Relaxed structures from a DFT study of these cases:
- a top Al atom (originally bonded to 3 O) carrying 2 OCH3 (the surface has 2 H on its O atoms) on bare α-Al2O3(0001)
- a top Al atom (originally bonded to 3 O) carrying 1 OCH3 (the surface has 1 H on its O atoms) on bare α-Al2O3(0001)
- the reaction Al(OCH3)* + CH3OH(g) → Al(OCH3)2* + H* (on O) at a top Al atom (originally bonded to 3 O) on bare α-Al2O3(0001)

They can include metastable forms and reference structures, such as a clean host or a free molecule. Learned potentials proposed many of the starting structures, and made any amorphous part.

A slab (Al56C2H8O86), relaxed in r2SCAN+rVV10 with the first 35 atoms held:
152
Lattice="12.5758 0 0 -6.2879 10.891 0 0 0 27.5" pbc="T T F"
Al 0.001 0 6
Al 8.085 1.556 6
Al 3.594 3.112 6
Al -0.897 4.668 6
Al 7.187 6.224 6
Al 2.696 7.78 6
Al -1.796 9.335 6
O 11.002 0.59 6.137
O 1.299 1.069 6.137
O 3.871 1.453 6.137
O 6.511 2.146 6.137
O 9.383 2.625 6.137
O -0.621 3.009 6.137
O 2.019 3.702 6.137
O 4.892 4.181 6.137
O 7.464 4.565 6.137
O -2.472 5.258 6.137
O 0.401 5.737 6.137
O 2.972 6.121 6.137
O 5.612 6.814 6.137
O -4.091 7.293 6.137
O -1.519 7.677 6.137
O 1.121 8.369 6.137
O 3.994 8.848 6.137
O 6.565 9.233 6.137
O -3.37 9.925 6.137
O -0.498 10.404 6.137
O 2.074 10.789 6.137
Al 5.391 1.038 7.002
Al 0.899 2.594 7.002
Al 8.984 4.149 7.002
Al 4.492 5.705 7.002
Al 0.001 7.261 7.002
Al -4.491 8.817 7.002
Al 3.594 10.373 7.002
Al 2.697 0.515 7.282
Al 10.778 2.075 7.284
Al 6.293 3.629 7.277
Al 1.797 5.19 7.28
Al -2.693 6.743 7.284
Al 5.388 8.298 7.284
Al 0.897 9.855 7.286
O 4.273 0.059 8.282
O 6.795 0.552 8.28
O 9.6 0.93 8.283
O -0.217 1.612 8.291
O 2.29 2.115 8.275
O 5.102 2.484 8.264
O 7.878 3.172 8.277
O 10.392 3.67 8.29
O 0.605 4.043 8.282
O 3.366 4.731 8.272
O 5.891 5.235 8.269
O 8.706 5.609 8.274
O -1.112 6.29 8.278
O 1.398 6.786 8.278
O 4.201 7.162 8.286
O 6.973 7.852 8.278
O -3.089 8.347 8.289
O -0.287 8.711 8.279
O 2.483 9.392 8.289
O 4.996 9.892 8.29
O -4.779 10.276 8.295
Al 3.593 3.104 9.137
Al 7.19 6.237 9.148
Al 8.094 1.544 9.186
Al -0.894 4.684 9.178
Al 2.682 7.774 9.19
Al -1.787 9.333 9.188
Al 6.284 10.883 9.192
Al 5.379 1.016 9.597
Al 0.887 2.592 9.56
Al 9.01 4.151 9.605
Al 4.477 5.729 9.595
Al 0.001 7.271 9.584
Al -4.481 8.825 9.592
Al 3.587 10.357 9.582
O 6.696 2.035 10.421
O 4.695 4.073 10.401
O 7.472 4.792 10.409
O 8.394 0.102 10.494
O 11.158 0.464 10.497
O 1.106 1.003 10.516
O 3.869 1.676 10.455
O 9.171 2.534 10.495
O -0.609 3.206 10.495
O 2.161 3.589 10.478
O -2.273 5.146 10.472
O 0.218 5.653 10.48
O 2.965 6.342 10.463
O 5.799 6.692 10.474
O 8.306 7.205 10.479
O -1.502 7.884 10.49
O 1.288 8.257 10.493
O 3.818 8.747 10.508
O 6.587 9.437 10.501
O -3.194 9.827 10.504
O -0.686 10.295 10.463
Al 6.305 3.633 11.177
Al 2.733 0.531 11.511
Al 10.738 2.074 11.452
Al 1.801 5.208 11.482
Al -2.688 6.736 11.482
Al 5.39 8.256 11.51
Al 0.898 9.886 11.479
Al 3.567 3.133 11.697
Al 7.193 6.188 11.724
Al 8.063 1.658 11.833
Al -0.92 4.694 11.76
Al 2.716 7.762 11.785
Al -1.784 9.37 11.782
Al 6.286 10.884 11.785
Al 0.893 2.591 12.54
O 6.021 5.051 12.547
O 6.94 0.474 12.581
O -0.431 1.534 12.627
O 2.485 2.023 12.615
O 5.083 2.697 12.553
O 10.487 3.581 12.579
O 0.604 4.257 12.617
O 3.211 4.654 12.568
O 8.703 5.782 12.592
O -1.296 6.206 12.633
O 1.576 6.671 12.645
O 6.799 7.698 12.636
O -2.914 8.233 12.623
O -0.271 8.943 12.645
O 2.297 9.3 12.63
O 5.163 9.766 12.634
O -4.76 10.476 12.641
O 4.142 0.015 12.66
O 9.586 1.17 12.659
O 7.522 3.146 12.679
H 8.916 4.838 12.677
Al 0.002 7.28 12.718
O 4.227 7.296 12.663
Al -4.498 8.806 12.726
Al 3.585 10.389 12.654
Al 5.426 1.047 13.143
Al 4.469 5.668 13.143
H 10.602 3.306 13.49
Al 6.148 3.58 13.711
O 5.938 1.98 14.7
O 5.048 4.737 14.69
H 7.908 1.415 15.064
H 3.295 3.779 15.267
C 6.942 1.448 15.575
C 4.136 4.313 15.715
H 6.668 0.437 15.877
H 3.77 5.19 16.25
H 4.65 3.655 16.414
H 7.014 2.073 16.467

A slab (Al56C2H8O86), relaxed in r2SCAN+rVV10 with the first 35 atoms held:
152
Lattice="12.5758 0 0 -6.2879 10.891 0 0 0 27.5" pbc="T T F"
Al 0.001 0 6
Al 8.085 1.556 6
Al 3.594 3.112 6
Al -0.897 4.668 6
Al 7.187 6.224 6
Al 2.696 7.78 6
Al -1.796 9.335 6
O 11.002 0.59 6.137
O 1.299 1.069 6.137
O 3.871 1.453 6.137
O 6.511 2.146 6.137
O 9.383 2.625 6.137
O -0.621 3.009 6.137
O 2.019 3.702 6.137
O 4.892 4.181 6.137
O 7.464 4.565 6.137
O -2.472 5.258 6.137
O 0.401 5.737 6.137
O 2.972 6.121 6.137
O 5.612 6.814 6.137
O -4.091 7.293 6.137
O -1.519 7.677 6.137
O 1.121 8.369 6.137
O 3.994 8.848 6.137
O 6.565 9.233 6.137
O -3.37 9.925 6.137
O -0.498 10.404 6.137
O 2.074 10.789 6.137
Al 5.391 1.038 7.002
Al 0.899 2.594 7.002
Al 8.984 4.149 7.002
Al 4.492 5.705 7.002
Al 0.001 7.261 7.002
Al -4.491 8.817 7.002
Al 3.594 10.373 7.002
Al 2.696 0.519 7.283
Al 10.778 2.075 7.286
Al 6.292 3.628 7.277
Al 1.796 5.188 7.281
Al -2.691 6.741 7.282
Al 5.387 8.299 7.285
Al 0.899 9.855 7.286
O 4.267 0.056 8.287
O 6.791 0.551 8.278
O 9.6 0.929 8.284
O -0.22 1.617 8.286
O 2.29 2.114 8.272
O 5.098 2.483 8.266
O 7.875 3.173 8.281
O 10.387 3.671 8.288
O 0.606 4.046 8.282
O 3.371 4.734 8.27
O 5.894 5.231 8.271
O 8.701 5.611 8.273
O -1.109 6.289 8.275
O 1.401 6.786 8.278
O 4.206 7.161 8.286
O 6.974 7.85 8.279
O -3.088 8.348 8.289
O -0.284 8.711 8.276
O 2.487 9.391 8.289
O 5.003 9.891 8.297
O -4.782 10.27 8.293
Al 3.584 3.108 9.138
Al 7.186 6.232 9.147
Al 0 0.008 9.193
Al 8.092 1.541 9.184
Al -0.894 4.678 9.181
Al 2.689 7.774 9.191
Al -1.78 9.331 9.187
Al 5.371 1.017 9.598
Al 0.882 2.597 9.584
Al 9.013 4.144 9.606
Al 4.477 5.725 9.596
Al 0.009 7.265 9.577
Al -4.484 8.826 9.563
Al 3.592 10.36 9.59
O 6.69 2.031 10.419
O 4.704 4.072 10.406
O 7.488 4.801 10.429
O 8.383 0.098 10.484
O 11.165 0.463 10.5
O 1.103 0.986 10.489
O 3.861 1.675 10.462
O 9.165 2.53 10.499
O -0.622 3.217 10.489
O 2.178 3.6 10.461
O -2.281 5.165 10.452
O 0.214 5.657 10.487
O 2.966 6.341 10.463
O 5.801 6.685 10.475
O 8.308 7.213 10.48
O -1.497 7.889 10.474
O 1.288 8.254 10.493
O 3.82 8.741 10.509
O 6.61 9.413 10.53
O -3.215 9.814 10.522
O -0.697 10.293 10.463
Al 6.315 3.628 11.182
Al -2.668 6.747 11.424
Al 2.713 0.547 11.512
Al 10.734 2.087 11.494
Al 1.796 5.199 11.476
Al 5.384 8.248 11.521
Al 0.897 9.875 11.476
Al 3.56 3.136 11.695
Al 7.19 6.184 11.726
Al 12.567 0.009 11.782
Al 8.055 1.628 11.821
Al -0.942 4.677 11.77
Al 2.717 7.753 11.786
Al -1.785 9.377 11.792
Al -4.509 8.828 12.516
O 6.928 0.456 12.576
O 9.573 1.148 12.649
O -0.427 1.535 12.633
O 2.468 2.04 12.626
O 5.076 2.695 12.56
O -2.055 3.559 12.617
O 0.598 4.261 12.62
O 3.209 4.653 12.573
O 6.035 5.047 12.561
O 8.731 5.758 12.572
O -1.313 6.211 12.623
O 1.577 6.664 12.643
O 6.804 7.691 12.636
O -2.924 8.224 12.607
O -0.275 8.932 12.64
O 2.297 9.29 12.631
O 5.165 9.764 12.633
O -4.765 10.499 12.633
O 4.131 0.021 12.659
Al 0.876 2.602 12.727
O 7.523 3.119 12.674
H 9.615 3.882 12.73
Al 0.002 7.268 12.698
O 4.228 7.286 12.668
Al 3.586 10.377 12.692
Al 5.422 1.043 13.142
Al 4.472 5.658 13.149
H 8.917 6.093 13.452
Al 6.157 3.563 13.712
O 5.947 1.967 14.701
O 5.056 4.724 14.695
H 7.941 1.475 15.051
H 3.396 3.621 15.296
C 6.971 1.431 15.553
C 4.151 4.287 15.72
H 6.743 0.391 15.791
H 3.662 5.158 16.16
H 7.004 2.005 16.482
H 4.703 3.758 16.496

A slab (Al56C2H8O86), relaxed in r2SCAN+rVV10 with the first 35 atoms held:
152
Lattice="12.5758 0 0 -6.2879 10.891 0 0 0 27.5" pbc="T T F"
Al 0.001 0 6
Al 8.085 1.556 6
Al 3.594 3.112 6
Al -0.897 4.668 6
Al 7.187 6.224 6
Al 2.696 7.78 6
Al -1.796 9.335 6
O 11.002 0.59 6.137
O 1.299 1.069 6.137
O 3.871 1.453 6.137
O 6.511 2.146 6.137
O 9.383 2.625 6.137
O -0.621 3.009 6.137
O 2.019 3.702 6.137
O 4.892 4.181 6.137
O 7.464 4.565 6.137
O -2.472 5.258 6.137
O 0.401 5.737 6.137
O 2.972 6.121 6.137
O 5.612 6.814 6.137
O -4.091 7.293 6.137
O -1.519 7.677 6.137
O 1.121 8.369 6.137
O 3.994 8.848 6.137
O 6.565 9.233 6.137
O -3.37 9.925 6.137
O -0.498 10.404 6.137
O 2.074 10.789 6.137
Al 5.391 1.038 7.002
Al 0.899 2.594 7.002
Al 8.984 4.149 7.002
Al 4.492 5.705 7.002
Al 0.001 7.261 7.002
Al -4.491 8.817 7.002
Al 3.594 10.373 7.002
Al 2.696 0.519 7.282
Al 10.778 2.075 7.286
Al 6.292 3.628 7.277
Al 1.797 5.188 7.281
Al -2.691 6.741 7.282
Al 5.387 8.299 7.284
Al 0.899 9.855 7.285
O 4.267 0.056 8.287
O 6.791 0.551 8.278
O 9.6 0.929 8.283
O -0.219 1.617 8.286
O 2.29 2.114 8.272
O 5.098 2.483 8.266
O 7.875 3.173 8.281
O 10.387 3.671 8.288
O 0.606 4.046 8.282
O 3.371 4.734 8.269
O 5.894 5.231 8.271
O 8.701 5.612 8.273
O -1.109 6.29 8.275
O 1.401 6.786 8.278
O 4.206 7.161 8.286
O 6.974 7.85 8.279
O -3.088 8.348 8.289
O -0.284 8.711 8.276
O 2.487 9.391 8.288
O 5.004 9.891 8.298
O -4.782 10.27 8.293
Al 3.585 3.108 9.138
Al 7.186 6.232 9.147
Al 0 0.009 9.193
Al 8.092 1.541 9.184
Al -0.894 4.678 9.182
Al 2.689 7.774 9.19
Al -1.78 9.33 9.187
Al 5.371 1.017 9.598
Al 0.882 2.598 9.585
Al 9.013 4.144 9.606
Al 4.477 5.725 9.596
Al 0.01 7.265 9.576
Al -4.484 8.826 9.561
Al 3.592 10.36 9.59
O 6.69 2.031 10.418
O 4.704 4.072 10.406
O 7.488 4.801 10.429
O 8.383 0.098 10.483
O 11.166 0.463 10.5
O 1.103 0.986 10.489
O 3.861 1.675 10.462
O 9.165 2.53 10.499
O -0.622 3.217 10.489
O 2.179 3.601 10.462
O -2.281 5.164 10.452
O 0.214 5.657 10.487
O 2.967 6.341 10.463
O 5.802 6.685 10.475
O 8.308 7.214 10.481
O -1.496 7.888 10.474
O 1.287 8.255 10.493
O 3.82 8.741 10.509
O 6.611 9.412 10.531
O -3.216 9.813 10.524
O -0.697 10.293 10.462
Al 6.314 3.627 11.182
Al -2.668 6.747 11.424
Al 2.713 0.548 11.512
Al 10.735 2.087 11.494
Al 1.796 5.199 11.477
Al 5.384 8.247 11.522
Al 0.898 9.876 11.475
Al 3.561 3.137 11.696
Al 7.191 6.183 11.727
Al 12.567 0.009 11.782
Al 8.056 1.629 11.82
Al -0.942 4.677 11.77
Al 2.717 7.753 11.786
Al -1.785 9.377 11.793
Al -4.508 8.829 12.502
O 6.929 0.457 12.575
O 9.574 1.148 12.648
O -0.426 1.535 12.633
O 2.469 2.04 12.625
O 5.078 2.695 12.558
O -2.055 3.559 12.617
O 0.598 4.261 12.621
O 3.21 4.654 12.575
O 6.034 5.046 12.561
O 8.731 5.758 12.573
O -1.313 6.211 12.623
O 1.576 6.665 12.641
O 6.805 7.691 12.634
O -2.924 8.224 12.607
O -0.274 8.933 12.641
O 2.297 9.291 12.63
O 5.165 9.764 12.633
O -4.764 10.499 12.633
O 4.132 0.022 12.657
Al 0.877 2.602 12.73
O 7.524 3.119 12.675
H 9.615 3.882 12.73
Al 0.001 7.269 12.693
O 4.228 7.287 12.668
Al 3.587 10.377 12.693
Al 5.423 1.043 13.141
Al 4.474 5.659 13.151
H 8.917 6.096 13.451
Al 6.157 3.563 13.712
O 5.951 1.963 14.698
O 5.062 4.726 14.696
H 7.958 1.552 15.077
H 3.23 3.966 15.312
C 6.978 1.425 15.544
H 6.804 0.361 15.704
C 4.168 4.325 15.745
H 4.62 3.523 16.327
H 3.971 5.18 16.393
H 6.956 1.934 16.509
